Relaxed point defects in LaIrO3 (Pnma)

Each is one defect in a periodic cell, named by the atoms that it adds and removes. Nearby atoms may have rearranged, and its site needn't be the most stable one. Unless it was free, the lattice is the bulk crystal's, which may come from another functional.

One Ir vacancy (Ir15La16O48, net moment 2.4 μB), relaxed in r2SCAN:
79
Lattice="0 0 10.8928 -5.8969 7.928 5.4464 0 -15.8561 -10.8928" pbc="T T T"
Ir -2.928 -11.887 -8.158
O -1.789 -11.466 -6.428
O -0.117 -13.872 -6.061
La -3.481 -9.769 -5.563
O -3.977 -7.634 -4.275
O -1.115 -12.298 -3.694
O -1.116 -7.561 -3.708
O -2.745 -9.904 -3.252
La -5.481 -6.1 -3.014
Ir -2.928 -11.887 -2.712
Ir -2.928 -3.959 -2.712
La -0.367 -9.946 -2.621
Ir -2.859 -7.938 -2.649
O -3.124 -5.943 -2.202
O -4.709 -8.318 -1.696
O -4.647 -3.521 -1.622
O -1.751 -11.489 -1.008
O -1.77 -3.613 -1.02
O -1.741 -8.381 -0.926
O -0.253 -6.028 -0.59
O -0.024 -13.759 -0.315
La -3.386 -9.953 -0.118
La -3.253 -1.917 -0.084
Ir -5.876 -7.923 0.011
Ir -5.87 -3.977 0.016
Ir -5.876 0.005 0.011
La -2.605 -5.943 0.11
O -5.627 -1.982 0.541
O -4.078 -7.578 0.986
O -4.14 -4.402 1.085
O -4.101 0.377 1.065
O -1.132 -12.268 1.736
O -1.069 -7.524 1.681
O -1.174 -4.366 1.677
O -1.295 0.337 1.801
O -2.681 -9.924 2.143
O -2.786 -1.96 2.25
Ir -2.871 -7.942 2.641
La -0.36 -1.897 2.629
La -5.49 2.037 2.562
Ir -2.928 -3.959 2.734
La -5.496 -6.021 2.84
Ir -2.985 0.024 2.828
La -0.366 -9.954 2.907
O -3.07 -5.958 3.219
O -3.175 2.007 3.326
O -4.561 -8.255 3.668
O -4.724 4.351 3.733
O -4.682 -3.552 3.792
O -4.787 -0.394 3.788
O -1.755 -8.295 4.404
O -1.716 -3.516 4.384
O -1.778 -0.34 4.483
O -0.229 -5.936 4.928
La -3.251 -1.974 5.359
Ir -5.887 3.882 5.418
Ir -5.866 -3.871 5.497
Ir -5.876 0.005 5.458
La -2.603 -6.001 5.552
La -2.47 2.035 5.587
O -5.832 5.841 5.784
O -5.603 -1.889 6.059
O -4.115 0.463 6.395
O -4.086 -4.305 6.489
O -4.105 3.571 6.477
O -1.209 -4.397 7.091
O -1.147 0.4 7.165
O -2.732 -1.975 7.671
Ir -2.997 0.02 8.118
La -5.489 2.028 8.09
La -0.375 -1.818 8.483
O -3.111 1.986 8.721
O -4.74 -0.357 9.178
O -4.741 4.38 9.163
O -1.879 -0.284 9.744
Ir -5.883 3.987 10.899
La -2.375 1.852 11.032
O -5.739 5.954 11.53
O -4.067 3.549 11.897

One interstitial H atom (HIr8La8O24, net moment 1 μB), relaxed in r2SCAN with the lattice free:
41
Lattice="-5.9583 -0.0084 -5.3766 -0.0335 7.9023 5.4277 12.0836 -15.7788 -10.969" pbc="T T T"
La 6.496 -13.778 -13.802
Ir 12.069 -15.77 -10.971
Ir 6.073 -11.821 -10.918
La 9.496 -13.818 -10.837
O 6.271 -9.845 -10.31
O 7.897 -12.219 -9.953
O 1.893 -7.49 -9.878
O 10.866 -12.218 -9.278
O 4.871 -7.516 -9.18
O 9.397 -9.844 -8.884
Ir 9.082 -11.805 -8.254
La 0.549 -5.847 -8.269
Ir 3.045 -7.867 -8.154
O 7.451 -8.552 -7.551
O 2.903 -5.878 -7.596
O 1.252 -3.553 -7.153
H 7.074 -7.933 -6.803
O 10.227 -8.284 -6.542
O 4.257 -3.511 -6.493
O 5.834 -5.897 -6.071
La 2.634 -2.006 -5.575
La 3.5 -5.901 -5.312
Ir -0.022 0.022 -5.337
O 0.287 -1.97 -4.865
O 1.827 -4.339 -4.453
O -4.149 0.452 -4.435
O 4.825 -4.251 -3.75
O -1.178 0.617 -3.562
O 3.131 -1.96 -3.281
Ir -2.907 0.006 -2.783
Ir -3.017 3.938 -2.676
La 5.474 -2.019 -2.618
O -3.253 1.944 -2.139
O 1.195 -0.34 -1.719
O -4.831 4.314 -1.675
O 4.158 -0.4 -0.991
O -1.843 4.34 -0.967
O -0.249 1.985 -0.584
La -3.476 5.938 -0.107
Ir -0.014 3.959 -0.007
La -0.419 5.975 2.826

One interstitial N atom (Ir16La16NO48, net moment 1 μB), relaxed in r2SCAN with the lattice free:
81
Lattice="0.0544 0.0383 -10.92 -5.8944 -7.9053 -5.4006 -0.0365 15.8767 -0.0569" pbc="T T T"
O -5.68 -1.908 -15.792
O -5.669 6.031 -15.817
La -5.459 2.031 -13.762
La -5.54 -5.861 -13.681
Ir -2.927 -3.908 -13.602
Ir -3.059 8.078 -13.552
O -3.094 2.053 -13.136
O -3.319 10.041 -12.976
O -4.713 -0.312 -12.801
O -4.711 -3.488 -12.596
O -4.734 4.383 -12.65
O -4.812 7.484 -12.525
O -1.728 -0.356 -11.988
O -1.761 12.351 -11.973
O -1.779 4.389 -11.932
O -1.797 7.559 -11.948
La -3.292 -1.934 -11.054
Ir -5.732 0.005 -11.01
La -3.393 5.978 -11.047
Ir -5.87 -3.921 -10.891
Ir 0.039 0.052 -10.923
La -2.484 2.036 -10.853
Ir 0.03 4.005 -10.938
La -2.512 9.942 -10.784
O -5.594 -1.963 -10.352
O -5.741 5.98 -10.322
O -3.993 0.429 -9.973
O -4.09 -4.35 -9.888
O -4.112 3.596 -9.913
O -4.139 8.351 -9.904
O -1.165 8.357 -9.256
O -1.157 11.54 -9.272
O -1.163 0.433 -9.231
O -1.165 3.625 -9.244
O -2.737 -1.96 -8.761
O -2.783 5.97 -8.77
La -5.465 -5.927 -8.31
La -5.457 2.091 -8.328
Ir -2.946 11.94 -8.251
Ir -2.94 0.019 -8.197
Ir -2.946 4.001 -8.193
Ir -2.941 7.945 -8.211
La -0.424 5.985 -8.11
La -0.432 13.894 -8.141
O -3.144 9.943 -7.743
O -3.117 2.008 -7.627
O -4.725 4.402 -7.158
O -4.682 -3.59 -7.117
O -4.709 -0.43 -7.125
O -4.713 7.571 -7.142
O -1.802 -0.386 -6.467
O -1.78 4.41 -6.485
O -1.746 7.564 -6.491
O -1.795 12.342 -6.528
O -0.22 9.919 -6.077
O -0.222 1.974 -5.999
La -3.364 -1.936 -5.552
La -3.359 6.008 -5.557
La -2.654 10.068 -5.47
Ir -0.013 11.914 -5.516
Ir -0.027 -0.017 -5.429
La -2.548 2.018 -5.336
O -4.131 0.437 -4.475
O -4.136 3.607 -4.454
O -4.154 -4.312 -4.387
O -4.243 8.46 -4.371
O -1.167 3.619 -3.76
O -0.653 7.901 -3.821
O -1.179 11.605 -3.775
O -1.166 0.436 -3.73
N -1.696 8.746 -3.616
O -2.74 -1.975 -3.286
O -2.819 6.045 -3.252
Ir -2.954 0.021 -2.775
Ir -2.986 4.009 -2.747
La -0.42 5.825 -2.574
La -0.436 13.901 -2.643
O -0.218 9.921 -0.652
O -0.17 1.986 -0.605
Ir -0.037 7.938 -0.056
Ir -0.027 11.904 -0.059

One interstitial Mg atom (Ir16La16MgO48), relaxed in r2SCAN with the lattice free:
81
Lattice="-0.0165 -0.0626 10.9399 5.9204 -7.9052 -5.4331 0.0512 15.8621 10.8476" pbc="T T T"
O 4.121 -3.584 -0.998
O 5.705 -5.982 -0.525
La 2.535 -1.973 -0.061
Ir 5.907 -3.976 -0.019
O 1.991 0.217 1.002
O 4.719 -4.386 1.688
O 4.808 0.421 1.733
O 3.162 -2.006 2.215
La 0.419 1.909 2.626
Ir 3.002 3.971 2.722
Ir 2.964 -3.999 2.792
La 5.512 -1.982 2.835
Ir 3.035 0.009 2.76
O 2.784 1.992 3.294
O 1.178 -0.417 3.726
O 1.164 4.309 3.692
O 5.329 -5.599 4.35
O 4.215 4.342 4.434
O 4.163 -3.45 4.46
O 4.133 -0.426 4.505
O 5.779 1.875 4.874
La 2.495 5.853 5.287
Ir 5.898 -4.013 5.422
La 2.534 -1.981 5.365
Ir 0.035 7.908 5.431
Ir 5.933 -0.081 5.489
La 3.469 1.92 5.557
Mg 5.376 7.455 5.684
O 0.147 5.913 5.971
O 1.834 0.302 6.428
O 1.845 3.567 6.393
O 1.823 8.282 6.487
O 4.71 -4.485 7.152
O 4.765 0.314 7.19
O 4.796 3.508 7.175
O 4.67 8.257 7.257
O 3.176 5.932 7.591
O 3.098 -2.078 7.658
La 0.525 1.962 7.784
Ir 2.999 3.932 8.148
La 0.484 9.895 8.057
Ir 3.006 11.867 8.149
Ir 2.972 -0.067 8.198
Ir 2.953 7.894 8.248
La 5.449 -2.058 8.353
La 5.526 5.863 8.386
O 2.925 1.941 8.711
O 2.799 9.896 8.78
O 1.192 4.355 9.167
O 1.136 7.464 9.207
O 1.241 12.284 9.215
O 1.251 -0.37 9.357
O 4.145 -0.463 9.902
O 4.172 4.317 9.88
O 4.165 7.462 9.92
O 5.867 1.935 10.377
Ir 0.789 1.282 10.625
La 2.536 5.9 10.79
Ir 5.963 7.886 10.88
Ir 0.062 11.77 10.915
La 3.398 9.848 11.049
La 3.509 1.983 11.058
O 0.188 5.832 11.543
O 0.215 13.696 11.461
O 1.883 3.68 11.893
O 1.808 8.261 11.884
O 1.827 11.397 11.968
O 4.783 8.254 12.617
O 4.811 3.559 12.673
O 3.222 5.874 13.075
La 0.428 9.806 13.503
Ir 2.939 7.841 13.608
La 5.557 5.908 13.763
O 2.736 9.857 14.172
O 1.169 7.412 14.647
O 1.24 12.253 14.679
O 4.04 7.409 15.279
Ir 0.055 11.835 16.369
La 3.344 9.825 16.458
O 0.213 13.823 16.917
O 1.821 11.422 17.379

One interstitial F atom (FIr16La16O48), relaxed in r2SCAN with the lattice free:
81
Lattice="0.0117 -0.0004 -10.8519 -5.9165 -7.9462 -5.4202 -0.0006 15.8915 -0.0004" pbc="T T T"
O -5.746 -1.99 -15.801
O -5.4 5.956 -15.775
La -5.512 -5.972 -13.708
La -5.512 1.993 -13.708
O -3.152 1.978 -13.031
O -3.152 9.935 -13.031
O -4.78 -3.607 -12.597
O -4.78 -0.372 -12.597
O -4.746 4.38 -12.575
O -4.747 7.533 -12.575
O -1.804 -0.378 -11.883
O -1.79 4.344 -11.871
O -1.79 7.569 -11.871
O -1.805 12.292 -11.884
La -3.549 -1.989 -10.996
La -3.375 5.956 -11.022
Ir -0.029 3.936 -10.854
Ir -0.029 7.977 -10.854
La -2.564 1.936 -10.729
La -2.564 9.977 -10.729
O -5.724 5.956 -10.262
F -1.714 -1.989 -9.888
O -4.14 3.573 -9.872
O -4.14 8.34 -9.872
O -4.182 -4.375 -9.826
O -4.182 0.397 -9.827
O -1.184 3.586 -9.155
O -1.184 8.327 -9.155
O -1.192 0.408 -9.137
O -1.193 11.506 -9.137
O -2.767 5.957 -8.727
La -5.519 -6.003 -8.253
O -3.543 -1.989 -8.33
La -5.519 2.024 -8.253
Ir -2.966 3.977 -8.179
Ir -2.966 7.937 -8.179
Ir -3.018 -3.967 -8.124
Ir -3.018 -0.012 -8.124
La -0.42 5.957 -8.096
La -0.464 13.902 -8.043
O -3.099 2.011 -7.636
O -3.099 9.902 -7.636
O -4.848 -3.769 -7.136
O -4.848 -0.209 -7.136
O -4.742 4.341 -7.14
O -4.742 7.572 -7.14
O -1.791 4.323 -6.497
O -1.791 7.591 -6.498
O -1.811 -0.422 -6.437
O -1.811 12.335 -6.437
O -0.179 1.959 -6.001
O -0.179 9.954 -6.001
La -3.412 -1.989 -5.586
Ir -0.036 3.944 -5.46
La -3.194 5.957 -5.5
Ir -0.037 7.97 -5.46
Ir -5.885 3.994 -5.407
Ir -5.885 7.92 -5.408
Ir -0.004 11.939 -5.438
Ir -0.005 15.866 -5.438
La -2.554 1.945 -5.342
La -2.554 9.968 -5.342
O -0.064 5.957 -4.938
O -4.148 -4.358 -4.439
O -4.148 0.38 -4.439
O -4.113 3.542 -4.422
O -4.114 8.371 -4.422
O -1.202 3.52 -3.766
O -1.202 8.394 -3.766
O -1.184 0.373 -3.738
O -1.184 11.541 -3.738
O -2.791 -1.989 -3.287
O -2.691 5.957 -3.195
Ir -2.973 -3.974 -2.734
Ir -2.973 -0.004 -2.734
Ir -2.96 3.959 -2.721
Ir -2.96 7.954 -2.721
La -0.305 5.957 -2.606
La -0.434 13.903 -2.525
O -0.232 1.959 -0.53
O -0.233 9.955 -0.531

One interstitial C atom (CIr16La16O48), relaxed in r2SCAN with the lattice free:
81
Lattice="0.0607 -0.0424 -10.9097 -5.9118 7.9117 -5.3888 0.0255 15.8854 0.0632" pbc="T T T"
Ir -5.832 11.851 -16.26
O -5.643 13.835 -15.659
O -5.675 21.783 -15.659
La -5.455 9.712 -13.777
La -5.421 17.838 -13.696
Ir -2.884 3.931 -13.578
O -3.047 9.924 -13.07
O -3.078 17.818 -13.002
O -4.696 7.525 -12.588
C -4.16 12.506 -12.593
O -4.68 15.506 -12.557
O -4.653 20.235 -12.587
O -5.248 11.812 -12.544
O -1.715 4.352 -11.867
O -1.719 7.517 -11.884
O -1.598 12.383 -11.943
O -1.663 15.492 -11.908
La -3.315 5.93 -11.021
Ir 0.066 7.911 -10.873
Ir -5.789 19.781 -10.875
La -2.504 9.932 -10.767
La -3.186 14.036 -10.835
Ir -5.864 15.835 -10.817
La -2.466 17.869 -10.733
O -5.617 21.773 -10.294
O -5.662 13.842 -10.25
O -4.087 8.323 -9.861
O -4.15 11.463 -9.829
O -4.088 16.277 -9.801
O -4.019 19.422 -9.831
O -1.15 3.476 -9.21
O -1.139 8.324 -9.174
O -1.15 11.489 -9.187
O -1.159 16.193 -9.175
O -2.746 5.928 -8.723
O -2.733 13.857 -8.558
Ir -2.92 3.938 -8.153
La -5.451 9.886 -8.224
La -5.447 17.84 -8.193
Ir -2.931 7.92 -8.146
Ir -2.935 11.854 -8.117
Ir -2.931 15.863 -8.08
La -0.44 6.066 -8.01
La -0.37 13.856 -7.965
O -3.096 9.879 -7.555
O -3.103 17.844 -7.529
O -4.715 7.53 -7.111
O -4.703 12.276 -7.066
O -4.717 15.466 -7.054
O -4.68 20.23 -7.05
O -1.869 4.368 -6.386
O -1.762 7.524 -6.422
O -1.725 12.258 -6.432
O -1.746 15.448 -6.393
O -0.267 1.949 -6
O -0.11 9.892 -6.035
La -3.394 5.956 -5.494
La -3.358 13.858 -5.55
Ir -5.9 7.919 -5.413
Ir 0.043 15.874 -5.404
Ir -0.148 3.923 -5.337
La -2.454 9.918 -5.279
Ir -5.877 19.851 -5.348
La -2.541 17.858 -5.239
O -4.085 8.305 -4.423
O -4.083 11.462 -4.383
O -4.118 16.278 -4.369
O -4.09 19.446 -4.308
O -0.997 11.457 -3.84
O -1.126 8.317 -3.7
O -1.123 16.301 -3.703
O -1.122 3.604 -3.543
O -2.582 13.943 -3.348
O -2.744 5.962 -3.225
Ir -2.931 7.952 -2.687
Ir -2.855 11.965 -2.747
Ir -2.907 15.888 -2.696
La -0.389 5.947 -2.58
La -0.311 13.903 -2.624
O -0.183 2.005 -0.555
O -0.197 9.946 -0.526
